Relaxed structures: CuCdGaS3

Biaxial strain was applied to CuCdGaS3 in the (001) plane. Positive strain is tensile. Indices refer to the conventional cell of the ordered crystal (Cm). The atoms and the rest of the lattice relaxed, so that the only stress is the imposed one.

CuCdGaS3 (Cm), -3% biaxial strain in the (001) plane, relaxed in r2SCAN:
{"group": "Cm", "cell": {"a": 12.473, "b": 3.733, "c": 5.724, "beta": 115.24}, "sites": [["Cd", "2a", 0.3265, 0, 0.3099], ["Cu", "2a", 0.4998, 0.5, 0.9986], ["Ga", "2a", 0.157, 0.5, 0.6284], ["S", "2a", 0.0082, 0.5, 0.2301], ["S", "2a", 0.1496, 0, 0.8654], ["S", "2a", 0.3341, 0.5, 0.6125]]}

CuCdGaS3 (Cm), -3% biaxial strain in the (001) plane, relaxed in PBEsol:
{"group": "Cm", "cell": {"a": 12.379, "b": 3.715, "c": 5.677, "beta": 115.22}, "sites": [["Cd", "2a", 0.1735, 0.5, 0.6897], ["Cu", "2a", 0.0001, 0, 0.001], ["Ga", "2a", 0.3431, 0, 0.3718], ["S", "2a", 0.1644, 0, 0.3868], ["S", "2a", 0.3507, 0.5, 0.1317], ["S", "2a", 0.4929, 0, 0.7741]]}

CuCdGaS3 (Cm), -3% biaxial strain in the (001) plane, relaxed in HSE06:
{"group": "Cm", "cell": {"a": 12.537, "b": 3.749, "c": 5.751, "beta": 115.27}, "sites": [["Cd", "2a", 0.3268, 0, 0.3105], ["Cu", "2a", 0.4994, 0.5, 0.9979], ["Ga", "2a", 0.1573, 0.5, 0.629], ["S", "2a", 0.0081, 0.5, 0.2348], ["S", "2a", 0.1514, 0, 0.8654], ["S", "2a", 0.3323, 0.5, 0.6074]]}

CuCdGaS3 (Cm), -1.5% biaxial strain in the (001) plane, relaxed in r2SCAN:
{"group": "Cm", "cell": {"a": 12.667, "b": 3.791, "c": 5.635, "beta": 115.31}, "sites": [["Cd", "2a", 0.3289, 0, 0.312], ["Cu", "2a", 0.4998, 0.5, 0.9982], ["Ga", "2a", 0.1573, 0.5, 0.6291], ["S", "2a", 0.0077, 0.5, 0.2279], ["S", "2a", 0.1493, 0, 0.8665], ["S", "2a", 0.3322, 0.5, 0.6113]]}

CuCdGaS3 (Cm), -1.5% biaxial strain in the (001) plane, relaxed in PBEsol:
{"group": "Cm", "cell": {"a": 12.571, "b": 3.772, "c": 5.585, "beta": 115.26}, "sites": [["Cd", "2a", 0.3289, 0, 0.3122], ["Cu", "2a", 0.4997, 0.5, 0.9985], ["Ga", "2a", 0.1573, 0.5, 0.6292], ["S", "2a", 0.0066, 0.5, 0.2237], ["S", "2a", 0.1489, 0, 0.8696], ["S", "2a", 0.3338, 0.5, 0.6119]]}

CuCdGaS3 (Cm), -1.5% biaxial strain in the (001) plane, relaxed in HSE06:
{"group": "Cm", "cell": {"a": 12.732, "b": 3.807, "c": 5.665, "beta": 115.35}, "sites": [["Cd", "2a", 0.329, 0, 0.3129], ["Cu", "2a", 0.4996, 0.5, 0.9978], ["Ga", "2a", 0.1575, 0.5, 0.6292], ["S", "2a", 0.0073, 0.5, 0.2327], ["S", "2a", 0.1513, 0, 0.8662], ["S", "2a", 0.3305, 0.5, 0.6062]]}

CuCdGaS3 (Cm), +1.5% biaxial strain in the (001) plane, relaxed in r2SCAN:
{"group": "Cm", "cell": {"a": 12.923, "b": 3.906, "c": 5.457, "beta": 114.23}, "sites": [["Cd", "2a", 0.333, 0, 0.3495], ["Cu", "2a", 0.4998, 0.5, 0.0021], ["Ga", "2a", 0.1578, 0.5, 0.6856], ["S", "2a", 0.0065, 0.5, 0.7896], ["S", "2a", 0.1494, 0, 0.4299], ["S", "2a", 0.3287, 0.5, 0.0487]]}

CuCdGaS3 (Cm), +1.5% biaxial strain in the (001) plane, relaxed in PBEsol:
{"group": "Cm", "cell": {"a": 12.825, "b": 3.887, "c": 5.406, "beta": 114.18}, "sites": [["Cd", "2a", 0.3328, 0, 0.3495], ["Cu", "2a", 0.4998, 0.5, 0.0018], ["Ga", "2a", 0.158, 0.5, 0.6853], ["S", "2a", 0.0054, 0.5, 0.7918], ["S", "2a", 0.1487, 0, 0.4256], ["S", "2a", 0.3305, 0.5, 0.0515]]}

CuCdGaS3 (Cm), +1.5% biaxial strain in the (001) plane, relaxed in HSE06:
{"group": "Cm", "cell": {"a": 12.989, "b": 3.922, "c": 5.495, "beta": 114.28}, "sites": [["Cd", "2a", 0.3327, 0, 0.3478], ["Cu", "2a", 0.4999, 0.5, 0.0018], ["Ga", "2a", 0.158, 0.5, 0.6866], ["S", "2a", 0.0059, 0.5, 0.7834], ["S", "2a", 0.1517, 0, 0.4355], ["S", "2a", 0.327, 0.5, 0.0504]]}

CuCdGaS3 (Cm), +3% biaxial strain in the (001) plane, relaxed in r2SCAN:
{"group": "Cm", "cell": {"a": 12.965, "b": 3.964, "c": 5.368, "beta": 112.8}, "sites": [["Cd", "2a", 0.3348, 0, 0.3507], ["Cu", "2a", 0, 0, 0.0025], ["Ga", "2a", 0.158, 0.5, 0.6856], ["S", "2a", 0.0058, 0.5, 0.7906], ["S", "2a", 0.1496, 0, 0.4292], ["S", "2a", 0.327, 0.5, 0.0467]]}

CuCdGaS3 (Cm), +3% biaxial strain in the (001) plane, relaxed in PBEsol:
{"group": "Cm", "cell": {"a": 12.866, "b": 3.944, "c": 5.316, "beta": 112.74}, "sites": [["Cd", "2a", 0.3345, 0, 0.3507], ["Cu", "2a", 0.4999, 0.5, 0.0025], ["Ga", "2a", 0.1583, 0.5, 0.6852], ["S", "2a", 0.0048, 0.5, 0.7929], ["S", "2a", 0.1488, 0, 0.4245], ["S", "2a", 0.3289, 0.5, 0.0496]]}

CuCdGaS3 (Cm), +3% biaxial strain in the (001) plane, relaxed in HSE06:
{"group": "Cm", "cell": {"a": 13.036, "b": 3.98, "c": 5.409, "beta": 112.89}, "sites": [["Cd", "2a", 0.3343, 0, 0.3485], ["Cu", "2a", 0.0003, 0, 0.0017], ["Ga", "2a", 0.1581, 0.5, 0.6872], ["S", "2a", 0.0052, 0.5, 0.7841], ["S", "2a", 0.152, 0, 0.4355], ["S", "2a", 0.3253, 0.5, 0.0485]]}

CuCdGaS3 (Cm), +3% biaxial strain in the (001) plane, other dimensions held, relaxed in r2SCAN:
{"group": "Cm", "cell": {"a": 13.043, "b": 3.964, "c": 5.577, "beta": 114.16}, "sites": [["Cd", "2a", 0.3332, 0, 0.3477], ["Cu", "2a", 0.4998, 0.5, 0.0003], ["Ga", "2a", 0.1581, 0.5, 0.6871], ["S", "2a", 0.0062, 0.5, 0.7879], ["S", "2a", 0.1498, 0, 0.4329], ["S", "2a", 0.328, 0.5, 0.0495]]}

CuCdGaS3 (Cm), +3% biaxial strain in the (001) plane, other dimensions held, relaxed in PBEsol:
{"group": "Cm", "cell": {"a": 12.945, "b": 3.944, "c": 5.527, "beta": 114.12}, "sites": [["Cd", "2a", 0.3332, 0, 0.3478], ["Cu", "2a", 0.4999, 0.5, 0.0011], ["Ga", "2a", 0.1581, 0.5, 0.6863], ["S", "2a", 0.0052, 0.5, 0.7907], ["S", "2a", 0.1489, 0, 0.4275], ["S", "2a", 0.3299, 0.5, 0.0521]]}

CuCdGaS3 (Cm), +3% biaxial strain in the (001) plane, other dimensions held, relaxed in HSE06:
{"group": "Cm", "cell": {"a": 13.107, "b": 3.98, "c": 5.612, "beta": 114.19}, "sites": [["Cd", "2a", 0.3328, 0, 0.3462], ["Cu", "2a", 0.4995, 0.5, 0.9982], ["Ga", "2a", 0.1585, 0.5, 0.6886], ["S", "2a", 0.0057, 0.5, 0.7807], ["S", "2a", 0.1526, 0, 0.4399], ["S", "2a", 0.3261, 0.5, 0.0518]]}
